Relaxed crystal structures

BaO3 (Aea2), relaxed in r2SCAN+rVV10:
{"group": "Aea2", "cell": {"a": 5.778, "b": 7.246, "c": 6.264}, "sites": [["Ba", "4a", 0, 0, 0], ["O", "4a", 0, 0, 0.4683], ["O", "8b", 0.0889, 0.1453, 0.6037]]}

Ba(O2)2 (C2/c), relaxed in r2SCAN+rVV10:
{"group": "C2/c", "cell": {"a": 5.034, "b": 8.333, "c": 6.712, "beta": 91.1}, "sites": [["Ba", "4e", 0, 0.1492, 0.25], ["O", "8f", 0.061, 0.1706, 0.6592], ["O", "8f", 0.0905, 0.4589, 0.0441]]}

ZrO2 (Pbca), relaxed in r2SCAN+rVV10:
{"group": "Pbca", "cell": {"a": 10.065, "b": 5.262, "c": 5.084}, "sites": [["Zr", "8c", 0.8846, 0.0341, 0.2535], ["O", "8c", 0.7905, 0.3757, 0.1305], ["O", "8c", 0.9773, 0.7387, 0.4977]]}
